Relaxed structures: In0.3125Ga0.6875As0.75Sb0.25/Al0.5Ga0.5As0.4375Sb0.5625 on InP(001)

Each layer is strained to the substrate's lattice, and an alloy is one quasirandom cell.

A superlattice of the two layers (Al12As29Ga27In9Sb19), relaxed in r2SCAN:
96
Lattice="8.3226 0 0 0 8.3226 0 0 0 35.6439" pbc="T T T"
Ga 4.097 4.243 0.59
Ga 4.196 8.236 0.625
Ga 0.084 4.181 0.669
In 8.265 8.286 0.783
As 2.118 4.154 2.055
As 2.224 8.314 2.055
Sb 6.219 4.244 2.158
As 6.068 8.223 2.202
In 2.205 6.256 3.623
In 2.158 2.044 3.665
Ga 6.093 6.338 3.731
In 6.179 1.977 3.773
As 0.032 1.892 5.216
Sb 8.249 6.38 5.17
As 4.216 6.285 5.307
As 4.139 2.05 5.387
In 8.313 4.058 6.623
Ga 4.176 4.184 6.619
Ga 0.006 0.054 6.849
Ga 4.162 8.32 6.801
As 2.093 0.008 8.213
As 6.235 0.019 8.231
Sb 2.179 4.166 8.259
Sb 6.147 4.152 8.281
Ga 2.126 1.975 9.701
Ga 6.203 1.985 9.723
Ga 6.217 6.346 9.702
Ga 2.108 6.358 9.683
As 0.006 2.107 11.019
As 0.016 6.217 11.001
As 4.16 2.006 11.123
As 4.146 6.314 11.11
Ga 0.063 4.173 12.383
Ga 4.099 4.152 12.391
Ga 4.158 0.004 12.569
In 8.307 8.309 12.575
As 2.086 4.131 13.8
Sb 6.234 4.221 13.914
As 2.179 0.028 13.986
As 6.125 8.258 14.033
In 2.186 6.191 15.416
In 2.089 2.128 15.534
Ga 6.124 6.313 15.486
In 6.243 2.011 15.598
As 4.238 6.243 17.044
Sb 8.242 6.271 16.995
As 4.157 2.087 17.142
As 0.011 2.07 17.166
Ga 4.244 4.18 18.435
Ga 8.218 4.133 18.493
Ga 4.162 8.313 18.466
Al 0.006 0.058 18.576
Sb 2.091 4.19 19.94
As 6.21 4.18 19.915
As 2.114 8.294 19.899
As 6.213 8.315 19.89
Al 6.22 2.081 21.219
Ga 2.097 1.965 21.334
Al 6.161 6.257 21.302
Al 2.183 6.373 21.437
As 4.212 6.291 22.833
Sb 8.289 2.035 22.852
Sb 4.19 2.06 22.857
Sb 8.292 6.287 22.876
Ga 4.163 4.269 24.259
Al 0.008 4.156 24.397
Al 4.265 8.227 24.37
Al 8.191 0.002 24.527
Sb 2.146 4.184 25.924
Sb 6.187 4.169 25.907
Sb 2.121 8.307 25.919
As 6.171 8.304 25.917
Ga 6.133 1.975 27.373
Al 6.135 6.352 27.399
Ga 2.202 2.076 27.482
Ga 2.187 6.251 27.516
As 4.206 2.039 28.899
Sb 8.292 2.042 28.907
As 4.202 6.279 28.913
Sb 8.295 6.28 28.91
Ga 4.251 4.152 30.215
Ga 4.174 0.003 30.347
Ga 8.199 4.173 30.412
Al 8.32 8.306 30.556
Sb 2.132 4.159 31.764
As 6.156 4.184 31.78
As 2.143 8.306 31.808
As 6.186 8.299 31.836
Al 6.207 2.101 33.115
Ga 2.121 1.984 33.229
Al 6.102 6.222 33.228
Al 2.232 6.334 33.28
Sb 8.299 2.122 34.709
Sb 0 6.186 34.66
Sb 4.194 2.065 34.781
As 4.172 6.256 34.782
